Relaxed surfaces of AuIn3O6 (P-1)

Miller indices refer to the conventional cell with roughly a = 3.4 Å, b = 5.5 Å, c = 7.1 Å, alpha = 88.2°, beta = 78.5°, gamma = 88.6°. A slab's termination, or an adsorbate's site, needn't be the most stable one. Unless it was free, the lattice is the bulk crystal's, which may come from another functional.

A (012) slab with OH added as an adsorbate (6 Au, 1 H, 18 In and 37 O atoms, net moment 1 μB), relaxed in r2SCAN with the first 20 atoms held:
62
Lattice="6.6968 0 0 -1.2312 12.6638 0 0 0 22.2707" pbc="T T F"
O 1.237 9.803 5.924
O 4.585 9.803 5.923
O 0.777 0.303 5.956
O 4.126 0.301 5.955
O 0.638 2.822 6.699
O 3.987 2.822 6.688
O -0.395 6.664 6.707
O 2.954 6.664 6.716
In -0.45 10.942 6.687
In 2.898 10.941 6.687
In 2.434 1.24 6.816
In 5.781 1.241 6.815
Au 0.172 4.719 6.863
Au 3.522 4.718 6.862
In 1.214 8.04 7.084
In 4.563 8.041 7.084
O 1.211 11.846 7.901
O 4.56 11.846 7.899
O -0.494 9.155 8.025
O 2.853 9.155 8.025
O 4.148 4.761 8.736
O 0.783 4.713 8.754
O 2.459 1.728 9.007
O 5.812 1.74 8.966
O 0.85 7.273 9.311
O 4.173 7.298 9.342
In 4.143 2.797 9.844
In 2.507 5.949 9.831
In 5.86 5.917 9.772
Au 0.178 9.101 9.884
Au 3.492 9.128 9.885
In 1.152 12.332 9.898
In 4.55 12.353 9.901
In 0.79 2.752 10.037
O -0.517 10.898 10.433
O 2.834 10.977 10.413
O 5.783 3.908 10.738
O 2.506 3.963 10.738
O 0.761 0.731 10.957
O 4.184 0.851 10.995
O 5.848 6.415 11.776
O 0.844 9.087 11.759
O 4.101 9.099 11.771
O 2.491 6.49 11.856
In 2.421 10.34 12.585
O 0.944 2.774 12.683
In -0.924 10.229 12.652
Au 1.425 0.856 12.88
Au 4.695 0.886 12.925
In 2.511 4.28 12.943
In 5.864 4.292 12.899
O 4.282 2.794 12.991
In 4.21 7.245 12.974
In 0.755 7.254 12.987
O 0.687 11.55 13.065
O 4.04 11.593 13.089
O 4.171 5.276 13.75
O 0.81 5.271 13.75
O 5.803 8.427 13.792
O 2.469 8.469 13.782
O 2.28 1.13 14.629
H 2.247 0.254 15.04

A (012) slab with OH added as an adsorbate (6 Au, 1 H, 18 In and 37 O atoms, net moment 1 μB), relaxed in r2SCAN with the first 20 atoms held:
62
Lattice="6.6968 0 0 -1.2312 12.6638 0 0 0 22.2707" pbc="T T F"
O 1.237 9.803 5.924
O 4.585 9.803 5.923
O 0.777 0.303 5.956
O 4.126 0.301 5.955
O 0.638 2.822 6.699
O 3.987 2.822 6.688
O -0.395 6.664 6.707
O 2.954 6.664 6.716
In -0.45 10.942 6.687
In 2.898 10.941 6.687
In 2.434 1.24 6.816
In 5.781 1.241 6.815
Au 0.172 4.719 6.863
Au 3.522 4.718 6.862
In 1.214 8.04 7.084
In 4.563 8.041 7.084
O 1.211 11.846 7.901
O 4.56 11.846 7.899
O -0.494 9.155 8.025
O 2.853 9.155 8.025
O 4.162 4.756 8.731
O 0.776 4.72 8.756
O 2.464 1.712 9
O 5.822 1.755 8.971
O 0.831 7.276 9.324
O 4.185 7.295 9.331
In 4.149 2.796 9.847
In 2.504 5.918 9.772
In 5.858 5.943 9.824
Au 0.147 9.098 9.886
Au 3.515 9.13 9.884
In 1.175 12.327 9.904
In 4.54 12.361 9.894
In 0.794 2.75 10.036
O -0.521 10.918 10.402
O 2.84 10.959 10.441
O 2.508 3.919 10.713
O 5.79 3.951 10.755
O 0.762 0.731 10.968
O 4.205 0.851 10.982
O 2.487 6.412 11.78
O 5.84 6.486 11.849
O 0.755 9.077 11.773
O 4.173 9.106 11.761
In -0.946 10.359 12.566
O 0.944 2.769 12.687
In 2.428 10.212 12.675
Au 1.462 0.862 12.871
Au 4.649 0.877 12.934
In 2.513 4.266 12.91
In 5.854 4.307 12.923
O 4.272 2.798 12.968
In 0.861 7.234 12.987
In 4.099 7.257 12.97
O 0.718 11.551 13.044
O 4.001 11.585 13.108
O 4.153 5.285 13.748
O 0.819 5.257 13.751
O 2.456 8.412 13.807
O 5.814 8.486 13.769
O 2.392 1.116 14.596
H 2.344 0.243 15.012

A (012) slab with OH added as an adsorbate (6 Au, 1 H, 18 In and 37 O atoms, net moment 1 μB), relaxed in r2SCAN with the first 20 atoms held:
62
Lattice="6.6968 0 0 -1.2312 12.6638 0 0 0 22.2707" pbc="T T F"
O 1.237 9.803 5.924
O 4.585 9.803 5.923
O 0.777 0.303 5.956
O 4.126 0.301 5.955
O 0.638 2.822 6.699
O 3.987 2.822 6.688
O -0.395 6.664 6.707
O 2.954 6.664 6.716
In -0.45 10.942 6.687
In 2.898 10.941 6.687
In 2.434 1.24 6.816
In 5.781 1.241 6.815
Au 0.172 4.719 6.863
Au 3.522 4.718 6.862
In 1.214 8.04 7.084
In 4.563 8.041 7.084
O 1.211 11.846 7.901
O 4.56 11.846 7.899
O -0.494 9.155 8.025
O 2.853 9.155 8.025
O 4.16 4.758 8.73
O 0.782 4.716 8.753
O 2.464 1.712 9.003
O 5.824 1.742 8.967
O 0.848 7.275 9.31
O 4.189 7.298 9.329
In 4.151 2.792 9.844
In 2.512 5.935 9.804
In 5.865 5.932 9.805
Au 0.172 9.101 9.881
Au 3.513 9.131 9.882
In 1.175 12.324 9.912
In 4.553 12.35 9.906
In 0.797 2.747 10.048
O -0.508 10.907 10.415
O 2.849 10.967 10.425
O 2.515 3.939 10.717
O 5.789 3.929 10.744
O 0.766 0.726 10.962
O 4.206 0.851 10.986
O 0.816 9.077 11.748
O 2.491 6.437 11.819
O 5.845 6.443 11.818
O 4.156 9.1 11.75
In -0.92 10.275 12.623
O 0.955 2.769 12.662
In 2.44 10.25 12.653
Au 1.459 0.857 12.867
Au 4.674 0.88 12.93
In 2.512 4.281 12.924
In 5.854 4.311 12.911
O 4.28 2.798 12.979
In 0.811 7.258 13.003
In 4.148 7.269 12.992
O 0.716 11.548 13.041
O 4.028 11.588 13.09
O 0.813 5.263 13.752
O 4.159 5.286 13.752
O 2.461 8.436 13.796
O 5.81 8.455 13.778
O 2.358 1.119 14.602
H 2.322 0.244 15.017

A (012) slab with O added as an adsorbate (6 Au, 18 In and 37 O atoms, net moment 2 μB), relaxed in r2SCAN with the first 20 atoms held:
61
Lattice="6.6968 0 0 -1.2312 12.6638 0 0 0 22.2707" pbc="T T F"
O 1.237 9.803 5.924
O 4.585 9.803 5.923
O 0.777 0.303 5.956
O 4.126 0.301 5.955
O 0.638 2.822 6.699
O 3.987 2.822 6.688
O -0.395 6.664 6.707
O 2.954 6.664 6.716
In -0.45 10.942 6.687
In 2.898 10.941 6.687
In 2.434 1.24 6.816
In 5.781 1.241 6.815
Au 0.172 4.719 6.863
Au 3.522 4.718 6.862
In 1.214 8.04 7.084
In 4.563 8.041 7.084
O 1.211 11.846 7.901
O 4.56 11.846 7.899
O -0.494 9.155 8.025
O 2.853 9.155 8.025
O 4.163 4.757 8.729
O 0.775 4.716 8.757
O 2.458 1.708 9.007
O 5.828 1.749 8.963
O 0.851 7.276 9.311
O 4.195 7.297 9.327
In 4.149 2.791 9.838
In 2.516 5.935 9.799
In 5.867 5.935 9.812
Au 0.177 9.104 9.876
Au 3.525 9.134 9.878
In 1.177 12.321 9.92
In 4.552 12.356 9.905
In 0.792 2.753 10.043
O -0.505 10.914 10.394
O 2.861 10.968 10.419
O 2.516 3.937 10.714
O 5.78 3.93 10.758
O 0.756 0.735 10.982
O 4.217 0.859 10.982
O 0.831 9.088 11.741
O 4.184 9.111 11.741
O 2.502 6.438 11.812
O 5.857 6.458 11.824
In -0.887 10.312 12.597
O 0.961 2.801 12.673
In 2.475 10.26 12.654
Au 1.52 0.905 12.857
Au 4.7 0.887 12.936
In 2.514 4.322 12.916
In 5.856 4.332 12.923
O 0.771 11.589 12.925
O 4.272 2.8 13.024
In 0.835 7.276 13.004
In 4.157 7.29 12.988
O 4.075 11.602 13.056
O 0.816 5.289 13.761
O 4.165 5.309 13.754
O 2.479 8.453 13.789
O 5.831 8.492 13.762
O 2.533 1.214 14.454

A (012) slab with O added as an adsorbate (6 Au, 18 In and 37 O atoms), relaxed in r2SCAN with the first 20 atoms held:
61
Lattice="6.6968 0 0 -1.2312 12.6638 0 0 0 22.2707" pbc="T T F"
O 1.237 9.803 5.924
O 4.585 9.803 5.923
O 0.777 0.303 5.956
O 4.126 0.301 5.955
O 0.638 2.822 6.699
O 3.987 2.822 6.688
O -0.395 6.664 6.707
O 2.954 6.664 6.716
In -0.45 10.942 6.687
In 2.898 10.941 6.687
In 2.434 1.24 6.816
In 5.781 1.241 6.815
Au 0.172 4.719 6.863
Au 3.522 4.718 6.862
In 1.214 8.04 7.084
In 4.563 8.041 7.084
O 1.211 11.846 7.901
O 4.56 11.846 7.899
O -0.494 9.155 8.025
O 2.853 9.155 8.025
O 0.758 4.713 8.766
O 4.067 4.74 8.793
O 2.51 1.723 8.982
O 5.787 1.743 8.963
O 0.841 7.262 9.327
O 4.183 7.294 9.335
In 0.792 2.741 9.84
In 5.847 5.945 9.838
In 4.138 2.803 9.919
In 2.494 5.948 9.857
Au 0.189 9.108 9.87
Au 3.533 9.146 9.874
In 1.185 12.298 9.924
In 4.576 12.343 9.908
O -0.494 10.921 10.388
O 2.887 10.997 10.406
O 5.843 3.881 10.81
O 2.407 3.833 10.871
O 0.826 0.791 10.96
O 4.217 0.886 11.043
O 0.892 9.103 11.715
O 4.205 9.145 11.736
O 5.816 6.467 11.84
O 2.534 6.44 11.856
In -0.839 10.256 12.611
In 2.519 10.273 12.654
O 0.794 11.597 12.824
Au 1.462 0.858 12.926
Au 4.831 0.961 12.918
In 5.764 4.526 12.933
In 2.572 4.456 12.968
O 4.127 11.666 13.016
O 4.369 2.872 13.093
In 0.824 7.369 13.055
In 4.159 7.42 13.101
O 1.23 2.689 13.738
O 0.804 5.294 13.719
O 2.466 8.517 13.838
O 5.85 8.52 13.819
O 4.147 5.438 13.896
O 1.779 1.778 14.662

A (012) slab with O added as an adsorbate (6 Au, 18 In and 37 O atoms), relaxed in r2SCAN with the first 20 atoms held:
61
Lattice="6.6968 0 0 -1.2312 12.6638 0 0 0 22.2707" pbc="T T F"
O 1.237 9.803 5.924
O 4.585 9.803 5.923
O 0.777 0.303 5.956
O 4.126 0.301 5.955
O 0.638 2.822 6.699
O 3.987 2.822 6.688
O -0.395 6.664 6.707
O 2.954 6.664 6.716
In -0.45 10.942 6.687
In 2.898 10.941 6.687
In 2.434 1.24 6.816
In 5.781 1.241 6.815
Au 0.172 4.719 6.863
Au 3.522 4.718 6.862
In 1.214 8.04 7.084
In 4.563 8.041 7.084
O 1.211 11.846 7.901
O 4.56 11.846 7.899
O -0.494 9.155 8.025
O 2.853 9.155 8.025
O 0.785 4.725 8.747
O 4.155 4.745 8.736
O 5.836 1.761 8.937
O 2.446 1.715 8.993
O 0.855 7.28 9.314
O 4.203 7.294 9.327
In 2.523 5.942 9.828
In 5.872 5.941 9.821
In 4.155 2.778 9.884
Au 0.183 9.113 9.874
Au 3.533 9.135 9.877
In 1.203 12.345 9.927
In 4.56 12.347 9.916
In 0.795 2.753 9.994
O -0.484 10.933 10.399
O 2.865 10.955 10.41
O 2.491 3.932 10.718
O 5.819 3.927 10.749
O 4.25 0.839 10.917
O 0.718 0.774 11.016
O 0.854 9.084 11.723
O 4.198 9.129 11.738
O 2.526 6.431 11.842
O 5.87 6.444 11.831
In -0.876 10.269 12.629
In 2.471 10.24 12.657
O 1.03 2.784 12.797
Au 1.586 0.884 12.863
O 4.272 2.853 12.867
In 2.544 4.329 12.941
In 5.877 4.354 12.907
O 0.758 11.567 12.913
Au 4.501 0.895 13.023
In 0.83 7.305 13.035
In 4.182 7.319 13.036
O 4.001 11.654 13.05
O 0.83 5.297 13.766
O 4.198 5.325 13.776
O 2.485 8.458 13.805
O 5.84 8.49 13.788
O 2.935 1.11 14.297

A (012) slab with O added as an adsorbate (6 Au, 18 In and 37 O atoms), relaxed in r2SCAN with the first 20 atoms held:
61
Lattice="6.6968 0 0 -1.2312 12.6638 0 0 0 22.2707" pbc="T T F"
O 1.237 9.803 5.924
O 4.585 9.803 5.923
O 0.777 0.303 5.956
O 4.126 0.301 5.955
O 0.638 2.822 6.699
O 3.987 2.822 6.688
O -0.395 6.664 6.707
O 2.954 6.664 6.716
In -0.45 10.942 6.687
In 2.898 10.941 6.687
In 2.434 1.24 6.816
In 5.781 1.241 6.815
Au 0.172 4.719 6.863
Au 3.522 4.718 6.862
In 1.214 8.04 7.084
In 4.563 8.041 7.084
O 1.211 11.846 7.901
O 4.56 11.846 7.899
O -0.494 9.155 8.025
O 2.853 9.155 8.025
O 4.162 4.755 8.73
O 0.769 4.719 8.76
O 2.455 1.708 9.006
O 5.826 1.76 8.966
O 0.834 7.275 9.323
O 4.188 7.293 9.331
In 4.146 2.793 9.835
In 2.505 5.92 9.77
In 5.858 5.944 9.827
Au 0.152 9.1 9.882
Au 3.522 9.131 9.882
In 1.176 12.323 9.912
In 4.539 12.364 9.892
In 0.788 2.754 10.039
O -0.52 10.921 10.383
O 2.849 10.96 10.435
O 2.511 3.922 10.711
O 5.777 3.948 10.768
O 0.751 0.732 10.986
O 4.217 0.859 10.979
O 2.491 6.416 11.78
O 5.847 6.494 11.847
O 0.768 9.087 11.767
O 4.192 9.116 11.755
In -0.917 10.383 12.551
O 0.947 2.798 12.678
In 2.455 10.23 12.672
Au 1.516 0.908 12.858
Au 4.67 0.881 12.942
In 2.511 4.3 12.905
In 5.849 4.328 12.931
O 0.766 11.591 12.935
O 4.262 2.798 13.022
In 0.868 7.252 12.987
In 4.11 7.275 12.965
O 4.04 11.596 13.08
O 4.153 5.305 13.748
O 0.817 5.278 13.757
O 2.47 8.428 13.797
O 5.83 8.514 13.761
O 2.535 1.227 14.453

A (012) slab with O2H added as an adsorbate (6 Au, 1 H, 18 In and 38 O atoms, net moment 1 μB), relaxed in r2SCAN with the first 20 atoms held:
63
Lattice="6.6968 0 0 -1.2312 12.6638 0 0 0 22.2707" pbc="T T F"
O 1.237 9.803 5.924
O 4.585 9.803 5.923
O 0.777 0.303 5.956
O 4.126 0.301 5.955
O 0.638 2.822 6.699
O 3.987 2.822 6.688
O -0.395 6.664 6.707
O 2.954 6.664 6.716
In -0.45 10.942 6.687
In 2.898 10.941 6.687
In 2.434 1.24 6.816
In 5.781 1.241 6.815
Au 0.172 4.719 6.863
Au 3.522 4.718 6.862
In 1.214 8.04 7.084
In 4.563 8.041 7.084
O 1.211 11.846 7.901
O 4.56 11.846 7.899
O -0.494 9.155 8.025
O 2.853 9.155 8.025
O 4.147 4.743 8.743
O 0.764 4.721 8.762
O 2.484 1.706 8.993
O 5.859 1.747 8.953
O 0.827 7.276 9.324
O 4.177 7.288 9.332
In 4.162 2.776 9.848
In 2.498 5.922 9.801
In 5.848 5.928 9.829
Au 0.153 9.106 9.882
Au 3.509 9.127 9.882
In 1.206 12.332 9.922
In 4.581 12.345 9.91
In 0.803 2.747 9.998
O -0.506 10.932 10.405
O 2.847 10.959 10.415
O 2.491 3.903 10.73
O 5.79 3.906 10.78
O 0.839 0.781 11.026
O 4.332 0.853 10.971
O 4.158 9.101 11.75
O 2.461 6.415 11.813
O 5.812 6.45 11.837
O 0.778 9.077 11.752
In -0.941 10.328 12.609
In 2.421 10.225 12.663
Au 1.484 0.89 12.95
Au 4.5 0.861 12.95
O 0.931 2.8 12.868
In 2.46 4.345 12.914
In 5.821 4.317 12.944
In 0.793 7.273 13.012
In 4.111 7.281 13.001
O 0.728 11.569 12.951
O 3.979 11.592 13.028
O 4.172 2.817 13.071
O 0.767 5.306 13.784
O 4.13 5.308 13.776
O 2.438 8.429 13.8
O 5.787 8.496 13.771
O 2.219 0.975 14.83
H 3.76 2.119 14.78
O 3.669 1.14 14.91

A (012) slab with O2H added as an adsorbate (6 Au, 1 H, 18 In and 38 O atoms, net moment 1 μB), relaxed in r2SCAN with the first 20 atoms held:
63
Lattice="6.6968 0 0 -1.2312 12.6638 0 0 0 22.2707" pbc="T T F"
O 1.237 9.803 5.924
O 4.585 9.803 5.923
O 0.777 0.303 5.956
O 4.126 0.301 5.955
O 0.638 2.822 6.699
O 3.987 2.822 6.688
O -0.395 6.664 6.707
O 2.954 6.664 6.716
In -0.45 10.942 6.687
In 2.898 10.941 6.687
In 2.434 1.24 6.816
In 5.781 1.241 6.815
Au 0.172 4.719 6.863
Au 3.522 4.718 6.862
In 1.214 8.04 7.084
In 4.563 8.041 7.084
O 1.211 11.846 7.901
O 4.56 11.846 7.899
O -0.494 9.155 8.025
O 2.853 9.155 8.025
O 4.148 4.769 8.725
O 0.79 4.717 8.751
O 2.456 1.718 9.002
O 5.818 1.741 8.974
O 0.857 7.276 9.308
O 4.187 7.302 9.335
In 4.139 2.8 9.829
In 2.513 5.936 9.823
In 5.867 5.946 9.791
Au 0.178 9.099 9.883
Au 3.514 9.135 9.886
In 1.171 12.313 9.914
In 4.551 12.346 9.901
In 0.788 2.755 10.063
O -0.511 10.894 10.412
O 2.854 10.972 10.429
O 2.523 3.949 10.734
O 5.761 3.957 10.708
O 0.772 0.698 10.94
O 4.166 0.858 10.981
O 0.832 9.086 11.749
O 5.854 6.449 11.816
O 2.485 6.453 11.833
O 4.159 9.111 11.753
O 0.87 2.801 12.539
In -0.887 10.279 12.631
In 2.446 10.276 12.663
Au 1.398 0.914 12.864
Au 4.752 0.874 12.878
In 5.844 4.348 12.866
O 4.324 2.78 12.969
In 2.507 4.253 12.961
In 0.814 7.263 13.016
In 4.152 7.282 12.99
O 0.729 11.6 13.025
O 4.07 11.59 13.078
O 4.155 5.291 13.744
O 0.807 5.256 13.775
O 2.465 8.455 13.804
O 5.814 8.457 13.78
O 2.136 1.25 14.685
O 2.257 2.647 14.964
H 1.409 2.856 15.388

A (012) slab with O2H added as an adsorbate (6 Au, 1 H, 18 In and 38 O atoms, net moment 1 μB), relaxed in r2SCAN with the first 20 atoms held:
63
Lattice="6.6968 0 0 -1.2312 12.6638 0 0 0 22.2707" pbc="T T F"
O 1.237 9.803 5.924
O 4.585 9.803 5.923
O 0.777 0.303 5.956
O 4.126 0.301 5.955
O 0.638 2.822 6.699
O 3.987 2.822 6.688
O -0.395 6.664 6.707
O 2.954 6.664 6.716
In -0.45 10.942 6.687
In 2.898 10.941 6.687
In 2.434 1.24 6.816
In 5.781 1.241 6.815
Au 0.172 4.719 6.863
Au 3.522 4.718 6.862
In 1.214 8.04 7.084
In 4.563 8.041 7.084
O 1.211 11.846 7.901
O 4.56 11.846 7.899
O -0.494 9.155 8.025
O 2.853 9.155 8.025
O 4.14 4.745 8.745
O 0.767 4.717 8.76
O 2.481 1.719 9.003
O 5.859 1.741 8.951
O 0.835 7.273 9.32
O 4.163 7.286 9.341
In 4.163 2.775 9.848
In 2.495 5.939 9.83
In 5.845 5.91 9.787
Au 0.168 9.105 9.883
Au 3.488 9.122 9.883
In 1.192 12.336 9.91
In 4.59 12.344 9.909
In 0.802 2.749 10
O -0.506 10.919 10.424
O 2.836 10.967 10.405
O 2.489 3.941 10.745
O 5.788 3.88 10.77
O 0.839 0.777 11.03
O 4.34 0.85 10.977
O 5.81 6.406 11.788
O 0.815 9.08 11.759
O 4.104 9.089 11.764
O 2.456 6.47 11.859
In 2.404 10.304 12.588
In -0.943 10.258 12.653
O 0.925 2.793 12.87
In 2.452 4.345 12.931
In 5.82 4.288 12.923
Au 1.47 0.882 12.958
Au 4.491 0.855 12.955
In 0.715 7.27 13.001
In 4.179 7.256 12.99
O 0.697 11.56 12.989
O 3.988 11.591 13.035
O 4.157 2.808 13.07
O 0.752 5.306 13.778
O 4.137 5.293 13.77
O 2.44 8.451 13.782
O 5.773 8.457 13.795
O 2.209 1.01 14.836
O 3.671 1.092 14.926
H 3.799 2.069 14.854

A (012) slab with O2H added as an adsorbate (6 Au, 1 H, 18 In and 38 O atoms, net moment 1 μB), relaxed in r2SCAN with the first 20 atoms held:
63
Lattice="6.6968 0 0 -1.2312 12.6638 0 0 0 22.2707" pbc="T T F"
O 1.237 9.803 5.924
O 4.585 9.803 5.923
O 0.777 0.303 5.956
O 4.126 0.301 5.955
O 0.638 2.822 6.699
O 3.987 2.822 6.688
O -0.395 6.664 6.707
O 2.954 6.664 6.716
In -0.45 10.942 6.687
In 2.898 10.941 6.687
In 2.434 1.24 6.816
In 5.781 1.241 6.815
Au 0.172 4.719 6.863
Au 3.522 4.718 6.862
In 1.214 8.04 7.084
In 4.563 8.041 7.084
O 1.211 11.846 7.901
O 4.56 11.846 7.899
O -0.494 9.155 8.025
O 2.853 9.155 8.025
O 4.15 4.745 8.741
O 0.76 4.725 8.764
O 2.48 1.708 8.997
O 5.857 1.756 8.96
O 0.812 7.278 9.337
O 4.172 7.287 9.337
In 4.159 2.78 9.846
In 2.49 5.912 9.772
In 5.841 5.937 9.838
Au 0.13 9.104 9.888
Au 3.506 9.127 9.885
In 1.203 12.333 9.911
In 4.568 12.357 9.894
In 0.799 2.75 10.003
O -0.522 10.939 10.396
O 2.835 10.955 10.431
O 2.491 3.899 10.723
O 5.785 3.929 10.782
O 0.834 0.772 11.029
O 4.333 0.857 10.978
O 2.453 6.403 11.782
O 0.717 9.084 11.782
O 4.165 9.11 11.764
O 5.805 6.484 11.856
In -0.97 10.4 12.563
In 2.401 10.203 12.676
O 0.909 2.797 12.837
Au 1.472 0.895 12.947
In 2.458 4.321 12.899
In 5.813 4.31 12.94
Au 4.473 0.857 12.953
In 0.824 7.25 12.991
In 4.071 7.267 12.973
O 0.72 11.573 12.981
O 4.162 2.813 13.052
O 3.947 11.588 13.057
O 0.769 5.293 13.773
O 4.12 5.303 13.764
O 2.43 8.407 13.804
O 5.786 8.519 13.773
O 2.192 1.045 14.827
O 3.659 1.088 14.922
H 3.799 2.063 14.893

A (012) slab (6 Au, 18 In and 36 O atoms), relaxed in r2SCAN with the first 20 atoms held:
60
Lattice="6.6968 0 0 -1.2312 12.6638 0 0 0 22.2707" pbc="T T F"
O 1.237 9.803 5.924
O 4.585 9.803 5.923
O 0.777 0.303 5.956
O 4.126 0.301 5.955
O 0.638 2.822 6.699
O 3.987 2.822 6.688
O -0.395 6.664 6.707
O 2.954 6.664 6.716
In -0.45 10.942 6.687
In 2.898 10.941 6.687
In 2.434 1.24 6.816
In 5.781 1.241 6.815
Au 0.172 4.719 6.863
Au 3.522 4.718 6.862
In 1.214 8.04 7.084
In 4.563 8.041 7.084
O 1.211 11.846 7.901
O 4.56 11.846 7.899
O -0.494 9.155 8.025
O 2.853 9.155 8.025
O 0.761 4.745 8.758
O 4.109 4.744 8.759
O 2.475 1.713 8.988
O 5.82 1.713 8.989
O 0.831 7.29 9.341
O 4.182 7.291 9.341
In 0.789 2.802 9.875
In 4.138 2.801 9.883
In 2.501 5.955 9.855
In 5.849 5.955 9.857
Au 0.177 9.134 9.885
Au 3.525 9.134 9.885
In 1.198 12.311 9.904
In 4.546 12.31 9.905
O -0.48 10.976 10.425
O 2.867 10.975 10.425
O 2.452 3.889 10.773
O 5.802 3.889 10.772
O 0.816 0.859 10.999
O 4.163 0.856 11.002
O 0.848 9.113 11.746
O 4.197 9.114 11.746
O 2.493 6.416 11.863
O 5.841 6.414 11.865
In -0.862 10.231 12.683
In 2.486 10.23 12.682
Au 1.407 0.89 12.894
Au 4.757 0.89 12.897
In 2.496 4.364 12.943
In 5.845 4.365 12.944
O 0.937 2.785 13.067
O 4.287 2.785 13.065
In 0.804 7.325 13.078
In 4.153 7.325 13.077
O 0.747 11.609 13.052
O 4.095 11.608 13.05
O 0.805 5.299 13.809
O 4.153 5.3 13.808
O 2.466 8.465 13.839
O 5.815 8.465 13.839

A (110) slab with CO added as an adsorbate (3 Au, 1 C, 9 In and 19 O atoms), relaxed in r2SCAN with the first 10 atoms held:
32
Lattice="6.319 0 0 -0.5938 6.9386 0 0 0 21.7316" pbc="T T F"
O 1.686 6.28 5.897
O 4.711 4.646 6.157
O 0.809 1.455 6.308
In -0.366 6.278 6.577
Au 2.774 1.089 6.709
In 2.73 4.74 6.903
O 4.664 0.544 7.112
In 5.616 2.785 7.058
O 3.391 2.81 7.598
O 0.666 4.341 7.578
O -0.04 6.82 8.765
O 2.905 5.299 8.938
O 5.577 2.133 9.184
In 4.18 6.913 9.35
Au 1.138 1.601 9.618
In 0.844 5.064 9.62
In 3.819 3.232 9.881
O 3.018 1.07 10.046
O 5.104 4.833 10.302
O 1.724 3.314 10.48
O 5.219 0.4 11.609
O 1.033 5.784 11.666
O 3.923 2.655 12.125
In 2.982 0.424 12.17
In 5.284 5.411 12.326
Au 5.819 2.112 12.519
In 2.057 3.859 12.697
O 1.462 1.74 12.922
O 3.305 5.531 13.089
O -0.017 3.858 13.352
C 2.816 3.812 15.252
O 3.262 4.093 16.246

A (110) slab with CO added as an adsorbate (3 Au, 1 C, 9 In and 19 O atoms), relaxed in r2SCAN with the first 10 atoms held:
32
Lattice="6.319 0 0 -0.5938 6.9386 0 0 0 21.7316" pbc="T T F"
O 1.686 6.28 5.897
O 4.711 4.646 6.157
O 0.809 1.455 6.308
In -0.366 6.278 6.577
Au 2.774 1.089 6.709
In 2.73 4.74 6.903
O 4.664 0.544 7.112
In 5.616 2.785 7.058
O 3.391 2.81 7.598
O 0.666 4.341 7.578
O -0.045 6.816 8.768
O 2.898 5.303 8.938
O 5.575 2.132 9.183
In 4.176 6.913 9.346
Au 1.134 1.599 9.616
In 0.841 5.062 9.619
In 3.816 3.227 9.881
O 3.012 1.066 10.042
O 5.102 4.824 10.296
O 1.723 3.313 10.474
O 5.207 0.391 11.612
O 1.02 5.781 11.663
O 3.917 2.648 12.124
In 2.974 0.414 12.161
In 5.275 5.404 12.32
Au 5.81 2.105 12.516
In 2.049 3.849 12.695
O 1.45 1.727 12.916
O 3.296 5.516 13.08
O -0.022 3.853 13.343
C 2.94 3.669 15.205
O 3.503 3.836 16.163

A (110) slab with H2O added as an adsorbate (3 Au, 2 H, 9 In and 19 O atoms), relaxed in r2SCAN with the first 10 atoms held:
33
Lattice="6.319 0 0 -0.5938 6.9386 0 0 0 21.7316" pbc="T T F"
O 1.686 6.28 5.897
O 4.711 4.646 6.157
O 0.809 1.455 6.308
In -0.366 6.278 6.577
Au 2.774 1.089 6.709
In 2.73 4.74 6.903
O 4.664 0.544 7.112
In 5.616 2.785 7.058
O 3.391 2.81 7.598
O 0.666 4.341 7.578
O -0.053 6.809 8.769
O 2.93 5.276 8.945
O 5.555 2.128 9.187
In 4.17 6.913 9.38
Au 1.119 1.601 9.594
In 0.866 5.082 9.627
In 3.816 3.265 9.855
O 2.989 1.057 10.011
O 5.142 4.856 10.33
O 1.698 3.309 10.444
O 5.136 0.333 11.671
O 1.199 5.749 11.72
O 3.844 2.677 11.998
In 2.908 0.597 12.188
In 5.357 5.427 12.344
Au 5.715 2.125 12.515
In 2.015 3.79 12.662
O 1.297 1.738 12.93
O -0.03 3.85 13.318
O 3.547 4.995 13.43
H 3.257 5.832 13.923
O 3.558 0.381 14.155
H 2.881 0.675 14.772

A (110) slab with H2O added as an adsorbate (3 Au, 2 H, 9 In and 19 O atoms), relaxed in r2SCAN with the first 10 atoms held:
33
Lattice="6.319 0 0 -0.5938 6.9386 0 0 0 21.7316" pbc="T T F"
O 1.686 6.28 5.897
O 4.711 4.646 6.157
O 0.809 1.455 6.308
In -0.366 6.278 6.577
Au 2.774 1.089 6.709
In 2.73 4.74 6.903
O 4.664 0.544 7.112
In 5.616 2.785 7.058
O 3.391 2.81 7.598
O 0.666 4.341 7.578
O -0.046 6.815 8.76
O 2.908 5.287 8.941
O 5.581 2.141 9.184
In 4.182 6.903 9.355
Au 1.14 1.597 9.607
In 0.822 5.056 9.619
In 3.831 3.255 9.879
O 3.022 1.077 10.025
O 5.101 4.848 10.366
O 1.724 3.306 10.472
O 5.197 0.408 11.604
O 1.053 5.789 11.621
In 3.007 0.402 12.13
O 3.904 2.64 12.123
In 5.311 5.478 12.432
Au 5.805 2.123 12.5
In 2.052 3.877 12.628
O 1.443 1.688 12.96
O 3.279 5.501 13.102
O 0.018 3.842 13.334
H 0.858 0.486 14.002
O -0.269 6.634 14.304
H 0.296 6.079 14.85

A (110) slab (3 Au, 9 In and 18 O atoms), relaxed in r2SCAN with the first 10 atoms held:
30
Lattice="6.319 0 0 -0.5938 6.9386 0 0 0 21.7316" pbc="T T F"
O 1.686 6.28 5.897
O 4.711 4.646 6.157
O 0.809 1.455 6.308
In -0.366 6.278 6.577
Au 2.774 1.089 6.709
In 2.73 4.74 6.903
O 4.664 0.544 7.112
In 5.616 2.785 7.058
O 3.391 2.81 7.598
O 0.666 4.341 7.578
O -0.047 6.818 8.768
O 2.896 5.305 8.936
O 5.577 2.129 9.185
In 4.175 6.91 9.351
Au 1.136 1.598 9.616
In 0.839 5.067 9.616
In 3.822 3.224 9.879
O 3.014 1.066 10.048
O 5.1 4.829 10.296
O 1.725 3.316 10.465
O 5.2 0.385 11.635
O 1.012 5.792 11.655
O 3.927 2.651 12.121
In 2.974 0.411 12.173
In 5.267 5.393 12.329
Au 5.816 2.106 12.524
In 2.043 3.857 12.654
O 1.463 1.741 12.923
O 3.285 5.488 13.075
O -0.008 3.853 13.336
